Relaxed structures from a DFT study of SiH2Br2 adsorbed on Mo(111)

They can include metastable forms and reference structures, such as a clean host or a free molecule. Learned potentials proposed many of the starting structures, and made any amorphous part.

A slab (Br2H2Mo84Si), relaxed in rev-vdW-DF2 with the first 42 atoms held:
89
Lattice="11.7814 0 0 -5.8907 10.203 0 0 0 27.5" pbc="T T F"
Mo 9.257 0.486 6
Mo 1.683 1.943 6
Mo 5.891 3.401 6
Mo -1.683 4.859 6
Mo 2.525 6.316 6
Mo 6.732 7.774 6
Mo -0.841 9.231 6
Mo 6.732 0.972 6.909
Mo -0.841 2.429 6.909
Mo 3.366 3.887 6.909
Mo 7.574 5.344 6.909
Mo 0 6.802 6.909
Mo 4.208 8.26 6.909
Mo -3.366 9.717 6.909
Mo 0 0 7.818
Mo 4.208 1.458 7.818
Mo 8.415 2.915 7.818
Mo 0.842 4.373 7.818
Mo 5.049 5.83 7.818
Mo -2.525 7.288 7.818
Mo 1.683 8.745 7.818
Mo 9.257 0.486 8.727
Mo 1.683 1.943 8.727
Mo 5.891 3.401 8.727
Mo -1.683 4.859 8.727
Mo 2.525 6.316 8.727
Mo 6.732 7.774 8.727
Mo -0.841 9.231 8.727
Mo 6.732 0.972 9.636
Mo -0.841 2.429 9.636
Mo 3.366 3.887 9.636
Mo 7.574 5.344 9.636
Mo 0 6.802 9.636
Mo 4.208 8.26 9.636
Mo -3.366 9.717 9.636
Mo 0 0 10.545
Mo 4.208 1.458 10.545
Mo 8.415 2.915 10.545
Mo 0.842 4.373 10.545
Mo 5.049 5.83 10.545
Mo -2.525 7.288 10.545
Mo 1.683 8.745 10.545
Mo 9.256 0.486 11.467
Mo 1.683 1.942 11.464
Mo 5.893 3.403 11.465
Mo -1.686 4.86 11.465
Mo 2.527 6.319 11.464
Mo 6.733 7.774 11.467
Mo -0.839 9.228 11.466
Mo 6.729 0.967 12.398
Mo -0.842 2.427 12.403
Mo 3.364 3.881 12.403
Mo 7.572 5.341 12.401
Mo 0 6.796 12.397
Mo 4.206 8.257 12.402
Mo -3.366 9.714 12.402
Mo 11.777 0.001 13.282
Mo 4.206 1.456 13.258
Mo 8.411 2.913 13.289
Mo 0.838 4.374 13.259
Mo 5.042 5.828 13.287
Mo -2.528 7.288 13.29
Mo 1.676 8.745 13.29
Mo 9.246 0.485 14.303
Mo 1.679 1.944 14.264
Mo 5.88 3.395 14.291
Mo -1.684 4.855 14.29
Mo 2.513 6.308 14.291
Mo 6.725 7.771 14.299
Mo -0.85 9.233 14.296
Mo 6.716 0.971 15.029
Mo -0.837 2.433 15.024
Mo 3.354 3.875 15.024
Mo 7.569 5.339 15.02
Mo -0.004 6.793 15.027
Mo 4.198 8.253 15.024
Mo -3.368 9.725 15.024
Mo 8.407 2.908 15.737
Mo 5.037 5.824 15.736
Mo -2.539 7.285 15.737
Mo 1.675 8.74 15.741
Mo 5.875 10.192 15.745
Mo 4.225 1.453 15.774
Mo 0.828 4.395 15.773
H 0.727 0.858 17.651
Br 3.656 1.413 18.545
Br 0.85 3.838 18.551
Si 1.409 1.649 18.745
H 1.067 1.251 20.14

A slab (Br2H2Mo84Si), relaxed in rev-vdW-DF2 with the first 42 atoms held:
89
Lattice="11.7814 0 0 -5.8907 10.203 0 0 0 27.5" pbc="T T F"
Mo 9.257 0.486 6
Mo 1.683 1.943 6
Mo 5.891 3.401 6
Mo -1.683 4.859 6
Mo 2.525 6.316 6
Mo 6.732 7.774 6
Mo -0.841 9.231 6
Mo 6.732 0.972 6.909
Mo -0.841 2.429 6.909
Mo 3.366 3.887 6.909
Mo 7.574 5.344 6.909
Mo 0 6.802 6.909
Mo 4.208 8.26 6.909
Mo -3.366 9.717 6.909
Mo 0 0 7.818
Mo 4.208 1.458 7.818
Mo 8.415 2.915 7.818
Mo 0.842 4.373 7.818
Mo 5.049 5.83 7.818
Mo -2.525 7.288 7.818
Mo 1.683 8.745 7.818
Mo 9.257 0.486 8.727
Mo 1.683 1.943 8.727
Mo 5.891 3.401 8.727
Mo -1.683 4.859 8.727
Mo 2.525 6.316 8.727
Mo 6.732 7.774 8.727
Mo -0.841 9.231 8.727
Mo 6.732 0.972 9.636
Mo -0.841 2.429 9.636
Mo 3.366 3.887 9.636
Mo 7.574 5.344 9.636
Mo 0 6.802 9.636
Mo 4.208 8.26 9.636
Mo -3.366 9.717 9.636
Mo 0 0 10.545
Mo 4.208 1.458 10.545
Mo 8.415 2.915 10.545
Mo 0.842 4.373 10.545
Mo 5.049 5.83 10.545
Mo -2.525 7.288 10.545
Mo 1.683 8.745 10.545
Mo -0.843 9.232 11.444
Mo 9.258 0.49 11.463
Mo 1.688 1.944 11.475
Mo 5.892 3.4 11.473
Mo -1.687 4.86 11.471
Mo 2.527 6.312 11.467
Mo 6.731 7.774 11.474
Mo 6.727 0.963 12.394
Mo -0.846 2.428 12.392
Mo 3.368 3.878 12.392
Mo 7.565 5.34 12.409
Mo -0.007 6.803 12.389
Mo 4.224 8.267 12.351
Mo -3.36 9.711 12.367
Mo 0.01 -0.001 13.296
Mo 4.196 1.443 13.3
Mo 8.396 2.916 13.311
Mo 0.826 4.378 13.31
Mo 5.04 5.83 13.319
Mo -2.535 7.293 13.299
Mo 1.704 8.739 13.283
Mo -0.848 9.225 14.13
Mo 9.254 0.472 14.222
Mo 1.686 1.933 14.238
Mo 2.525 6.322 14.183
Mo 6.744 7.771 14.242
Mo 5.855 3.383 14.273
Mo -1.717 4.894 14.265
Mo -0.855 2.421 15.013
Mo 3.35 3.895 15.027
Mo 4.254 8.276 15.021
Mo 6.745 0.96 15.056
Mo 7.535 5.339 15.05
Mo 0.016 6.79 15.053
Mo -3.397 9.718 15.123
Mo 11.732 0.068 15.81
Mo 4.232 1.417 15.843
Mo 8.405 2.913 15.759
Mo 0.831 4.371 15.757
Mo 4.995 5.805 15.8
Mo -2.505 7.3 15.849
Mo 1.677 8.712 15.811
Si -0.678 9.168 16.631
H 4.631 0.302 17.392
H -1.743 8.177 17.406
Br 3.684 7.747 17.521
Br -4.215 9.907 17.69

A slab (Br2H2Mo84Si), relaxed in rev-vdW-DF2 with the first 42 atoms held:
89
Lattice="11.7814 0 0 -5.8907 10.203 0 0 0 27.5" pbc="T T F"
Mo 9.257 0.486 6
Mo 1.683 1.943 6
Mo 5.891 3.401 6
Mo -1.683 4.859 6
Mo 2.525 6.316 6
Mo 6.732 7.774 6
Mo -0.841 9.231 6
Mo 6.732 0.972 6.909
Mo -0.841 2.429 6.909
Mo 3.366 3.887 6.909
Mo 7.574 5.344 6.909
Mo 0 6.802 6.909
Mo 4.208 8.26 6.909
Mo -3.366 9.717 6.909
Mo 0 0 7.818
Mo 4.208 1.458 7.818
Mo 8.415 2.915 7.818
Mo 0.842 4.373 7.818
Mo 5.049 5.83 7.818
Mo -2.525 7.288 7.818
Mo 1.683 8.745 7.818
Mo 9.257 0.486 8.727
Mo 1.683 1.943 8.727
Mo 5.891 3.401 8.727
Mo -1.683 4.859 8.727
Mo 2.525 6.316 8.727
Mo 6.732 7.774 8.727
Mo -0.841 9.231 8.727
Mo 6.732 0.972 9.636
Mo -0.841 2.429 9.636
Mo 3.366 3.887 9.636
Mo 7.574 5.344 9.636
Mo 0 6.802 9.636
Mo 4.208 8.26 9.636
Mo -3.366 9.717 9.636
Mo 0 0 10.545
Mo 4.208 1.458 10.545
Mo 8.415 2.915 10.545
Mo 0.842 4.373 10.545
Mo 5.049 5.83 10.545
Mo -2.525 7.288 10.545
Mo 1.683 8.745 10.545
Mo 9.258 0.486 11.466
Mo 1.68 1.945 11.464
Mo 5.893 3.401 11.463
Mo -1.682 4.859 11.467
Mo 2.522 6.317 11.466
Mo 6.735 7.777 11.465
Mo -0.84 9.228 11.465
Mo 6.728 0.966 12.402
Mo -0.845 2.424 12.401
Mo 3.366 3.882 12.404
Mo 7.57 5.341 12.402
Mo -0.003 6.797 12.401
Mo 4.207 8.253 12.399
Mo -3.367 9.715 12.398
Mo 4.199 1.456 13.257
Mo 8.41 2.913 13.283
Mo 0.839 4.371 13.289
Mo 5.043 5.832 13.258
Mo -2.531 7.288 13.289
Mo 1.681 8.745 13.289
Mo 5.887 10.2 13.291
Mo 9.251 0.48 14.302
Mo 1.683 1.941 14.291
Mo 5.879 3.399 14.262
Mo -1.69 4.857 14.298
Mo 2.524 6.312 14.293
Mo 6.723 7.769 14.295
Mo -0.852 9.235 14.291
Mo 6.714 0.974 15.021
Mo -0.844 2.426 15.023
Mo 3.37 3.881 15.026
Mo 7.556 5.339 15.021
Mo -0.004 6.802 15.02
Mo 4.206 8.247 15.03
Mo -3.368 9.719 15.03
Mo 8.412 2.908 15.744
Mo 0.834 4.368 15.736
Mo -2.533 7.281 15.737
Mo 1.674 8.745 15.737
Mo 5.884 10.2 15.742
Mo 4.177 1.435 15.774
Mo 5.027 5.848 15.773
H 7.247 3.108 17.636
Br 5.318 5.377 18.55
Br 4.6 1.743 18.554
Si 6.23 3.31 18.738
H 6.757 3.206 20.128

A slab (Br2H2Mo84Si), relaxed in rev-vdW-DF2 with the first 42 atoms held:
89
Lattice="11.7814 0 0 -5.8907 10.203 0 0 0 27.5" pbc="T T F"
Mo 9.257 0.486 6
Mo 1.683 1.943 6
Mo 5.891 3.401 6
Mo -1.683 4.859 6
Mo 2.525 6.316 6
Mo 6.732 7.774 6
Mo -0.841 9.231 6
Mo 6.732 0.972 6.909
Mo -0.841 2.429 6.909
Mo 3.366 3.887 6.909
Mo 7.574 5.344 6.909
Mo 0 6.802 6.909
Mo 4.208 8.26 6.909
Mo -3.366 9.717 6.909
Mo 0 0 7.818
Mo 4.208 1.458 7.818
Mo 8.415 2.915 7.818
Mo 0.842 4.373 7.818
Mo 5.049 5.83 7.818
Mo -2.525 7.288 7.818
Mo 1.683 8.745 7.818
Mo 9.257 0.486 8.727
Mo 1.683 1.943 8.727
Mo 5.891 3.401 8.727
Mo -1.683 4.859 8.727
Mo 2.525 6.316 8.727
Mo 6.732 7.774 8.727
Mo -0.841 9.231 8.727
Mo 6.732 0.972 9.636
Mo -0.841 2.429 9.636
Mo 3.366 3.887 9.636
Mo 7.574 5.344 9.636
Mo 0 6.802 9.636
Mo 4.208 8.26 9.636
Mo -3.366 9.717 9.636
Mo 0 0 10.545
Mo 4.208 1.458 10.545
Mo 8.415 2.915 10.545
Mo 0.842 4.373 10.545
Mo 5.049 5.83 10.545
Mo -2.525 7.288 10.545
Mo 1.683 8.745 10.545
Mo 9.254 0.487 11.466
Mo 1.686 1.947 11.465
Mo 5.892 3.398 11.465
Mo -1.682 4.858 11.466
Mo 2.521 6.317 11.464
Mo 6.734 7.774 11.464
Mo -0.841 9.231 11.467
Mo 6.729 0.967 12.401
Mo -0.842 2.423 12.399
Mo 3.365 3.885 12.398
Mo 7.569 5.339 12.402
Mo -0.003 6.796 12.401
Mo 4.208 8.255 12.404
Mo -3.37 9.713 12.402
Mo 11.775 0.002 13.258
Mo 4.201 1.458 13.289
Mo 8.413 2.915 13.289
Mo 0.837 4.37 13.291
Mo 5.041 5.828 13.257
Mo -2.53 7.286 13.282
Mo 1.681 8.744 13.289
Mo 9.256 0.482 14.293
Mo 1.673 1.939 14.295
Mo 5.88 3.404 14.292
Mo -1.689 4.853 14.302
Mo 2.525 6.314 14.291
Mo 6.721 7.772 14.263
Mo -0.848 9.23 14.299
Mo 6.728 0.971 15.021
Mo -0.843 2.416 15.03
Mo 3.364 3.889 15.03
Mo 7.555 5.347 15.021
Mo -0.002 6.798 15.023
Mo 4.212 8.254 15.026
Mo -3.384 9.711 15.022
Mo 4.199 1.45 15.737
Mo 8.406 2.915 15.737
Mo 0.835 4.37 15.742
Mo -2.528 7.281 15.744
Mo 1.675 8.74 15.736
Mo 11.76 0.018 15.773
Mo 5.019 5.807 15.774
H -3.703 7.487 17.636
Br 5.439 6.116 18.556
Br 6.15 9.75 18.553
Si 7.066 7.685 18.742
H -4.187 7.582 20.132

A slab (Br2H2Mo84Si), relaxed in rev-vdW-DF2 with the first 42 atoms held:
89
Lattice="11.7814 0 0 -5.8907 10.203 0 0 0 27.5" pbc="T T F"
Mo 9.257 0.486 6
Mo 1.683 1.943 6
Mo 5.891 3.401 6
Mo -1.683 4.859 6
Mo 2.525 6.316 6
Mo 6.732 7.774 6
Mo -0.841 9.231 6
Mo 6.732 0.972 6.909
Mo -0.841 2.429 6.909
Mo 3.366 3.887 6.909
Mo 7.574 5.344 6.909
Mo 0 6.802 6.909
Mo 4.208 8.26 6.909
Mo -3.366 9.717 6.909
Mo 0 0 7.818
Mo 4.208 1.458 7.818
Mo 8.415 2.915 7.818
Mo 0.842 4.373 7.818
Mo 5.049 5.83 7.818
Mo -2.525 7.288 7.818
Mo 1.683 8.745 7.818
Mo 9.257 0.486 8.727
Mo 1.683 1.943 8.727
Mo 5.891 3.401 8.727
Mo -1.683 4.859 8.727
Mo 2.525 6.316 8.727
Mo 6.732 7.774 8.727
Mo -0.841 9.231 8.727
Mo 6.732 0.972 9.636
Mo -0.841 2.429 9.636
Mo 3.366 3.887 9.636
Mo 7.574 5.344 9.636
Mo 0 6.802 9.636
Mo 4.208 8.26 9.636
Mo -3.366 9.717 9.636
Mo 0 0 10.545
Mo 4.208 1.458 10.545
Mo 8.415 2.915 10.545
Mo 0.842 4.373 10.545
Mo 5.049 5.83 10.545
Mo -2.525 7.288 10.545
Mo 1.683 8.745 10.545
Mo 9.255 0.488 11.436
Mo 1.684 1.946 11.47
Mo 5.89 3.406 11.472
Mo -1.685 4.857 11.472
Mo 2.526 6.315 11.473
Mo 6.729 7.769 11.471
Mo -0.843 9.231 11.469
Mo 6.736 0.97 12.363
Mo -0.841 2.433 12.396
Mo 3.369 3.878 12.361
Mo 7.558 5.341 12.411
Mo -0.001 6.791 12.387
Mo 4.202 8.264 12.361
Mo -3.365 9.72 12.384
Mo 4.228 1.465 13.301
Mo 8.399 2.912 13.31
Mo 0.842 4.367 13.321
Mo 5.021 5.837 13.336
Mo -2.529 7.273 13.303
Mo 1.678 8.749 13.3
Mo 5.884 10.191 13.296
Mo 9.244 0.472 14.084
Mo 1.683 1.946 14.237
Mo 2.505 6.355 14.204
Mo 6.727 7.771 14.237
Mo -0.831 9.234 14.194
Mo 5.886 3.389 14.251
Mo -1.692 4.844 14.26
Mo 3.361 3.856 15.037
Mo 7.531 5.373 15.043
Mo -0.004 6.793 15.02
Mo -3.331 9.717 15.001
Mo 6.745 0.974 15.127
Mo -0.824 2.442 15.066
Mo 4.2 8.262 15.13
Mo -2.522 7.267 15.746
Mo 0.009 0.021 15.781
Mo 4.167 1.392 15.81
Mo 8.437 2.892 15.787
Mo 0.861 4.419 15.815
Mo 4.989 5.884 15.83
Mo 1.655 8.79 15.872
Si 9.346 0.513 16.593
H 4.643 7.514 16.789
H 2.612 9.513 17.384
Br 5.795 0.404 17.612
Br 3.077 4.513 17.56
